Relaxed structures from a DFT study of gaseous CuCp(C2H4); name: (cyclopentadienyl)(ethylene)copper

They can include metastable forms and fragments. An ion may have rearranged or come apart. Learned potentials proposed many of the starting structures.

The neutral form of CuCp(C2H4) (7 C, 1 Cu and 9 H atoms, singlet), relaxed in ωB97X-D3(BJ):
17
pbc="F F F"
Cu -0.39 0.005 0.03
C 1.504 -1.039 0.511
C 1.553 0.274 1.049
C 1.453 1.201 -0.037
C 1.361 0.458 -1.247
C 1.361 -0.927 -0.908
H 1.567 -1.969 1.077
H 1.666 0.534 2.102
H 1.487 2.288 0.047
H 1.293 0.873 -2.253
H 1.317 -1.758 -1.612
C -2.246 0.612 0.536
C -2.308 -0.593 -0.138
H -2.418 1.559 0.014
H -2.278 0.648 1.63
H -2.534 -0.627 -1.209
H -2.389 -1.539 0.406

The cation of CuCp(C2H4) (7 C, 1 Cu and 9 H atoms, charge +1, doublet), relaxed in ωB97X-D3(BJ):
17
pbc="F F F"
Cu -0.018 0.366 -0.159
C 0.618 -1.798 -0.364
C -0.788 -1.752 -0.09
C -0.992 -1.13 1.213
C 0.257 -0.818 1.726
C 1.275 -1.239 0.738
H 1.084 -2.227 -1.251
H -1.579 -2.13 -0.741
H -1.956 -0.981 1.701
H 0.472 -0.37 2.697
H 2.355 -1.142 0.869
C 0.283 1.927 -1.536
C -0.521 2.376 -0.525
H 1.367 2.092 -1.517
H -0.141 1.545 -2.472
H -1.613 2.366 -0.621
H -0.106 2.914 0.335

The anion of CuCp(C2H4) (7 C, 1 Cu and 9 H atoms, charge -1, doublet), relaxed in ωB97X-D3(BJ):
17
pbc="F F F"
Cu -0.647 -0.203 -0.077
C 1.634 -0.863 0.649
C 2.112 0.409 1.033
C 2.021 1.278 -0.081
C 1.485 0.556 -1.17
C 1.246 -0.791 -0.732
H 1.612 -1.761 1.272
H 2.438 0.69 2.039
H 2.267 2.344 -0.083
H 1.327 0.935 -2.183
H 1.034 -1.645 -1.382
C -2.454 0.391 0.552
C -2.703 -0.727 -0.356
H -2.725 1.403 0.218
H -2.621 0.234 1.628
H -3.066 -0.536 -1.375
H -2.96 -1.716 0.048
